Relaxed crystal structures

TlC4O2F2 (P-1), relaxed in r2SCAN+rVV10:
{"group": "P-1", "cell": {"a": 3.524, "b": 6.735, "c": 10.105, "alpha": 106.04, "beta": 95.19, "gamma": 94.73}, "sites": [["Tl", "2i", 0.1557, 0.2837, 0.0926], ["C", "2i", 0.3772, 0.8788, 0.5794], ["C", "2i", 0.4086, 0.7899, 0.4403], ["C", "2i", 0.4375, 0.1842, 0.7961], ["C", "2i", 0.4684, 0.0908, 0.6437], ["O", "2i", 0.3142, 0.3582, 0.8326], ["O", "2i", 0.4642, 0.921, 0.1235], ["F", "2i", 0.2404, 0.7528, 0.6501], ["F", "2i", 0.3026, 0.5864, 0.3885]]}

TlC6F (P3m1), relaxed in r2SCAN+rVV10:
{"group": "P3m1", "cell": {"a": 4.249, "c": 6.726}, "sites": [["Tl", "1a", 0, 0, 0.51], ["F", "1b", "1/3", "2/3", 0.4198], ["C", "6e", 0.3332, 0.0002, -0.003]]}

C17F4 (P3m1), relaxed in r2SCAN+rVV10:
{"group": "P3m1", "cell": {"a": 4.911, "c": 10.976}, "sites": [["C", "1a", 0, 0, -0.0004], ["C", "3d", 0.5, 0.5, -0.0001], ["C", "1c", "2/3", "1/3", 0], ["C", "3d", 0.1667, 0.8333, -0.0003], ["C", "1c", "2/3", "1/3", 0.6944], ["C", "3d", 0.1667, 0.8333, 0.6945], ["C", "1b", "1/3", "2/3", 0.6944], ["C", "3d", 0.8333, 0.1667, 0.6945], ["C", "1a", 0, 0, 0.315], ["F", "1a", 0, 0, 0.4358], ["F", "3d", 0.8533, 0.1467, 0.2752]]}

TlC19F5 (P3), relaxed in r2SCAN+rVV10:
{"group": "P3", "cell": {"a": 4.256, "c": 17.245}, "sites": [["C", "3d", 0.3333, 0.0002, 0], ["C", "3d", 0.6669, 0.0002, 0], ["F", "1b", "1/3", "2/3", 0.1668], ["Tl", "1a", 0, 0, 0.1974], ["F", "1c", "2/3", "1/3", 0.3336], ["C", "1c", "2/3", "1/3", 0.4107], ["F", "3d", 0.3743, 0.3331, 0.436], ["C", "1a", 0, 0, 0.6111], ["C", "1b", "1/3", "2/3", 0.6111], ["C", "1c", "2/3", "1/3", 0.6113], ["C", "3d", 0.3333, -0.0001, 0.6112], ["C", "1a", 0, 0, 0.8055], ["C", "1b", "1/3", "2/3", 0.8055], ["C", "1c", "2/3", "1/3", 0.8055], ["C", "3d", 0.6667, 0, 0.8055]]}

TlC19F5 (P1), no spin, relaxed in r2SCAN+rVV10:
{"group": "P1", "cell": {"a": 4.253, "b": 4.255, "c": 17.467, "alpha": 91.73, "beta": 85.84, "gamma": 119.99}, "sites": [["C", "1a", 0.3333, 0, 0], ["C", "1a", -0.0001, 0.3329, 0], ["C", "1a", 0.6669, 0.6666, 0], ["C", "1a", 0.6669, 0, 0], ["C", "1a", -0.0001, 0.6666, 0], ["C", "1a", 0.3333, 0.3329, 0], ["F", "1a", 0.2813, 0.6599, 0.1652], ["Tl", "1a", -0.0618, -0.0084, 0.1956], ["F", "1a", 0.5496, 0.3302, 0.3313], ["C", "1a", 0.692, 0.3433, 0.3973], ["F", "1a", 0.4772, 0.3529, 0.4545], ["F", "1a", 1.0179, 0.6359, 0.3981], ["F", "1a", 0.7264, 0.0534, 0.4041], ["C", "1a", 0.1214, 0.0134, 0.6152], ["C", "1a", 0.4547, 0.6802, 0.6152], ["C", "1a", 0.7881, 0.3468, 0.6152], ["C", "1a", 0.4547, 0.0134, 0.6152], ["C", "1a", 0.1214, 0.3468, 0.6152], ["C", "1a", 0.7882, 0.6802, 0.6152], ["C", "1a", 0.0607, 0.0066, 0.8075], ["C", "1a", 0.394, 0.6733, 0.8075], ["C", "1a", 0.7274, 0.34, 0.8075], ["C", "1a", 0.7273, 0.0066, 0.8075], ["C", "1a", 0.0607, 0.6733, 0.8075], ["C", "1a", 0.394, 0.34, 0.8075]]}

TlC8F (P3), relaxed in r2SCAN+rVV10:
{"group": "P3", "cell": {"a": 4.258, "c": 21.711}, "sites": [["C", "3d", 0.3333, 0.0001, 0], ["C", "3d", 0.6668, 0.0001, 0], ["F", "1b", "1/3", "2/3", 0.1342], ["Tl", "1a", 0, 0, 0.1537], ["F", "1c", "2/3", "1/3", 0.2451], ["Tl", "1b", "1/3", "2/3", 0.2685], ["F", "1a", 0, 0, 0.3561], ["Tl", "1c", "2/3", "1/3", 0.3852], ["C", "3d", 0.3333, 0, 0.538], ["C", "3d", 0.6667, 0, 0.538], ["C", "1a", 0, 0, 0.692], ["C", "1b", "1/3", "2/3", 0.692], ["C", "1c", "2/3", "1/3", 0.6921], ["C", "3d", 0.3333, 0, 0.692], ["C", "1a", 0, 0, 0.8459], ["C", "1b", "1/3", "2/3", 0.8459], ["C", "1c", "2/3", "1/3", 0.8459], ["C", "3d", 0.6667, 0, 0.8459]]}

TlC8F (P3), no spin, relaxed in r2SCAN+rVV10:
{"group": "P3", "cell": {"a": 4.253, "c": 22.728}, "sites": [["C", "3d", 0.3333, 0, 0], ["C", "3d", 0.6667, 0, 0], ["Tl", "1c", "2/3", "1/3", 0.1532], ["F", "1b", "1/3", "2/3", 0.1857], ["F", "1c", "2/3", "1/3", 0.2597], ["Tl", "1b", "1/3", "2/3", 0.2935], ["F", "1a", 0, 0, 0.3853], ["Tl", "1c", "2/3", "1/3", 0.4117], ["C", "3d", 0.3333, 0, 0.5583], ["C", "3d", 0.6667, 0, 0.5583], ["C", "1a", 0, 0, 0.7055], ["C", "1b", "1/3", "2/3", 0.7055], ["C", "1c", "2/3", "1/3", 0.7055], ["C", "3d", 0.3333, 0, 0.7055], ["C", "1a", 0, 0, 0.8526], ["C", "1b", "1/3", "2/3", 0.8526], ["C", "1c", "2/3", "1/3", 0.8526], ["C", "3d", 0.6667, 0, 0.8526]]}

TlC7F (P3), relaxed in r2SCAN+rVV10:
{"group": "P3", "cell": {"a": 4.257, "c": 40.251}, "sites": [["C", "3d", 0.3333, 0, 0], ["C", "3d", 0.6667, 0, 0], ["Tl", "1c", "2/3", "1/3", 0.0869], ["F", "1b", "1/3", "2/3", 0.1049], ["F", "1c", "2/3", "1/3", 0.1467], ["Tl", "1b", "1/3", "2/3", 0.1662], ["F", "1a", 0, 0, 0.2199], ["Tl", "1c", "2/3", "1/3", 0.2322], ["F", "1b", "1/3", "2/3", 0.2811], ["Tl", "1a", 0, 0, 0.2946], ["F", "1c", "2/3", "1/3", 0.3449], ["Tl", "1b", "1/3", "2/3", 0.357], ["F", "1a", 0, 0, 0.4041], ["Tl", "1c", "2/3", "1/3", 0.42], ["C", "3d", 0.3333, 0, 0.5024], ["C", "3d", 0.6667, 0, 0.5024], ["C", "1a", 0, 0, 0.5853], ["C", "1b", "1/3", "2/3", 0.5853], ["C", "1c", "2/3", "1/3", 0.5853], ["C", "3d", 0.3333, 0, 0.5853], ["C", "1a", 0, 0, 0.6682], ["C", "1b", "1/3", "2/3", 0.6682], ["C", "1c", "2/3", "1/3", 0.6682], ["C", "3d", 0.6667, 0, 0.6682], ["C", "3d", 0.3333, 0, 0.7511], ["C", "3d", 0.6667, 0, 0.7511], ["C", "1a", 0, 0, 0.8339], ["C", "1b", "1/3", "2/3", 0.8339], ["C", "1c", "2/3", "1/3", 0.8339], ["C", "3d", 0.3333, 0, 0.8339], ["C", "1a", 0, 0, 0.9168], ["C", "1b", "1/3", "2/3", 0.9168], ["C", "1c", "2/3", "1/3", 0.9168], ["C", "3d", 0.6667, 0, 0.9168]]}

Tl2C15F2 (P1), relaxed in r2SCAN+rVV10:
{"group": "P1", "cell": {"a": 4.252, "b": 4.252, "c": 29.264, "alpha": 88.65, "beta": 92.78, "gamma": 120}, "sites": [["C", "1a", 0.3333, 0, 0], ["C", "1a", 0, 0.3333, 0], ["C", "1a", 0.6666, 0.6667, 0], ["C", "1a", 0.6666, 0, 0], ["C", "1a", 0, 0.6667, 0], ["C", "1a", 0.3333, 0.3333, 0], ["Tl", "1a", 0.7055, 0.3331, 0.118], ["F", "1a", 0.3814, 0.6666, 0.1451], ["F", "1a", 0.7337, 0.3337, 0.2012], ["Tl", "1a", 0.4094, 0.6671, 0.228], ["F", "1a", 0.1142, 0.0012, 0.3398], ["Tl", "1a", 0.7749, 0.3345, 0.3219], ["F", "1a", 0.4664, 0.6683, 0.3954], ["Tl", "1a", 0.1424, 0.0017, 0.4232], ["C", "1a", 0.5152, 0.0015, 0.542], ["C", "1a", 0.1818, 0.3348, 0.542], ["C", "1a", 0.8485, 0.6681, 0.542], ["C", "1a", 0.8485, 0.0015, 0.542], ["C", "1a", 0.1818, 0.6681, 0.542], ["C", "1a", 0.5152, 0.3348, 0.542], ["C", "1a", 0.2196, 0.0008, 0.6566], ["C", "1a", 0.5529, 0.6675, 0.6566], ["C", "1a", 0.8863, 0.3342, 0.6566], ["C", "1a", 0.5529, 0.0009, 0.6566], ["C", "1a", 0.2196, 0.3342, 0.6566], ["C", "1a", 0.8863, 0.6675, 0.6566], ["C", "1a", 0.2576, 0.0008, 0.771], ["C", "1a", 0.591, 0.6674, 0.771], ["C", "1a", 0.9243, 0.3341, 0.771], ["C", "1a", 0.9243, 0.0008, 0.771], ["C", "1a", 0.2576, 0.6674, 0.771], ["C", "1a", 0.591, 0.3341, 0.771], ["C", "1a", 0.629, 0.0007, 0.8855], ["C", "1a", 0.2956, 0.334, 0.8855], ["C", "1a", 0.9623, 0.6674, 0.8855], ["C", "1a", 0.9623, 0.0007, 0.8855], ["C", "1a", 0.2956, 0.6674, 0.8855], ["C", "1a", 0.629, 0.334, 0.8855]]}

Tl2C15F2 (P1), relaxed in r2SCAN+rVV10:
{"group": "P1", "cell": {"a": 4.253, "b": 4.253, "c": 28.765, "alpha": 88.6, "beta": 92.79, "gamma": 120}, "sites": [["C", "1a", 0.3333, 0, 0], ["C", "1a", -0.0001, 0.3336, 0], ["C", "1a", 0.6663, 0.6665, 0], ["C", "1a", 0.6663, 0, 0], ["C", "1a", -0.0001, 0.6666, 0], ["C", "1a", 0.3333, 0.3336, 0], ["F", "1a", 0.0339, -0.0002, 0.0999], ["Tl", "1a", 0.3735, 0.6665, 0.1191], ["Tl", "1a", 0.7383, 0.3332, 0.2136], ["F", "1a", 0.4134, 0.6665, 0.2392], ["F", "1a", 0.7661, 0.3332, 0.2976], ["Tl", "1a", 0.4418, 0.6665, 0.325], ["F", "1a", 0.1324, -0.0002, 0.3972], ["Tl", "1a", 0.8063, 0.3332, 0.4194], ["C", "1a", 0.5103, -0.0002, 0.5347], ["C", "1a", 0.177, 0.3331, 0.5347], ["C", "1a", 0.8436, 0.6664, 0.5347], ["C", "1a", 0.8436, -0.0002, 0.5346], ["C", "1a", 0.177, 0.6664, 0.5346], ["C", "1a", 0.5103, 0.3331, 0.5346], ["C", "1a", 0.2162, -0.0002, 0.651], ["C", "1a", 0.5496, 0.6665, 0.651], ["C", "1a", 0.8829, 0.3331, 0.651], ["C", "1a", 0.5495, -0.0002, 0.6509], ["C", "1a", 0.2162, 0.3331, 0.6509], ["C", "1a", 0.8829, 0.6665, 0.6509], ["C", "1a", 0.2549, -0.0001, 0.7672], ["C", "1a", 0.5882, 0.6665, 0.7672], ["C", "1a", 0.9216, 0.3332, 0.7672], ["C", "1a", 0.9216, -0.0001, 0.7672], ["C", "1a", 0.2549, 0.6665, 0.7672], ["C", "1a", 0.5882, 0.3332, 0.7672], ["C", "1a", 0.6271, 0, 0.8835], ["C", "1a", 0.2938, 0.3333, 0.8835], ["C", "1a", 0.9604, 0.6666, 0.8835], ["C", "1a", 0.9604, 0, 0.8835], ["C", "1a", 0.2938, 0.6666, 0.8835], ["C", "1a", 0.6271, 0.3333, 0.8835]]}

Tl2C15F2 (P321), relaxed in r2SCAN+rVV10:
{"group": "P321", "cell": {"a": 4.251, "c": 29.787}, "sites": [["C", "3e", 0.3333, 0, 0], ["C", "3e", 0.6667, 0, 0], ["C", "2c", 0, 0, 0.1122], ["C", "2d", "1/3", "2/3", 0.1122], ["C", "2d", "1/3", "2/3", 0.8878], ["C", "6g", 0.3333, 0, 0.1122], ["C", "6g", 0.3333, 0, 0.2246], ["C", "6g", 0.6667, 0, 0.2246], ["Tl", "2d", "1/3", "2/3", 0.6592], ["F", "2d", "1/3", "2/3", 0.3672], ["F", "2d", "1/3", "2/3", 0.5778], ["Tl", "2d", "1/3", "2/3", 0.4487]]}

Tl2C15F2 (Pm), relaxed in r2SCAN+rVV10:
{"group": "Pm", "cell": {"a": 4.244, "b": 7.361, "c": 28.78, "beta": 89.9}, "sites": [["C", "1a", 0.3333, 0, 0], ["C", "1a", 0.6667, 0, 0], ["C", "2c", 0.3332, 0.3334, 0.0007], ["C", "2c", 0.6667, 0.3334, 0.0007], ["C", "1b", 0.1667, 0.5, 0.0007], ["C", "1b", 0.8333, 0.5, 0.0007], ["C", "2c", 0.1667, 0.1667, 0.0003], ["C", "2c", 0.8334, 0.1667, 0.0003], ["C", "1a", 0.0162, 0, 0.1166], ["C", "1a", 0.6828, 0, 0.1166], ["C", "2c", 0.0162, 0.3333, 0.1166], ["C", "2c", 0.6828, 0.3333, 0.1166], ["C", "1b", 0.1828, 0.5, 0.1166], ["C", "1b", 0.5162, 0.5, 0.1166], ["C", "2c", 0.1828, 0.1667, 0.1166], ["C", "2c", 0.5162, 0.1667, 0.1166], ["C", "1a", 0.3572, 0, 0.2326], ["C", "1a", 0.6905, 0, 0.2326], ["C", "2c", 0.3572, 0.3333, 0.2326], ["C", "2c", 0.6905, 0.3333, 0.2326], ["C", "1b", 0.1905, 0.5, 0.2326], ["C", "1b", 0.8572, 0.5, 0.2326], ["C", "2c", 0.1905, 0.1667, 0.2326], ["C", "2c", 0.8572, 0.1667, 0.2326], ["C", "1a", 0.0193, 0, 0.3486], ["C", "1a", 0.6859, 0, 0.3486], ["C", "2c", 0.0193, 0.3333, 0.3486], ["C", "2c", 0.6859, 0.3333, 0.3486], ["C", "1b", 0.1859, 0.5, 0.3486], ["C", "1b", 0.5193, 0.5, 0.3486], ["C", "2c", 0.1859, 0.1667, 0.3486], ["C", "2c", 0.5193, 0.1667, 0.3486], ["C", "1a", 0.342, 0, 0.465], ["C", "1a", 0.6753, 0, 0.465], ["C", "2c", 0.342, 0.3334, 0.4646], ["C", "2c", 0.6753, 0.3334, 0.4646], ["C", "1b", 0.1754, 0.5, 0.4643], ["C", "1b", 0.8418, 0.5, 0.4643], ["C", "2c", 0.1753, 0.1667, 0.4649], ["C", "2c", 0.8419, 0.1667, 0.4649], ["Tl", "1a", 0.0321, 0, 0.5829], ["Tl", "1b", 0.0305, 0.5, 0.5836], ["F", "2c", 0.455, 0.2501, 0.6006], ["F", "1a", 0.0453, 0, 0.6665], ["F", "1b", 0.0461, 0.5, 0.6671], ["Tl", "2c", 0.4767, 0.2495, 0.6847], ["Tl", "1a", 0.9759, 0, 0.7803], ["Tl", "1b", 0.9743, 0.5, 0.7808], ["F", "2c", 0.5435, 0.2495, 0.7984], ["F", "1a", 0.9538, 0, 0.8643], ["F", "1b", 0.9487, 0.5, 0.8648], ["Tl", "2c", 0.5271, 0.2483, 0.882]]}
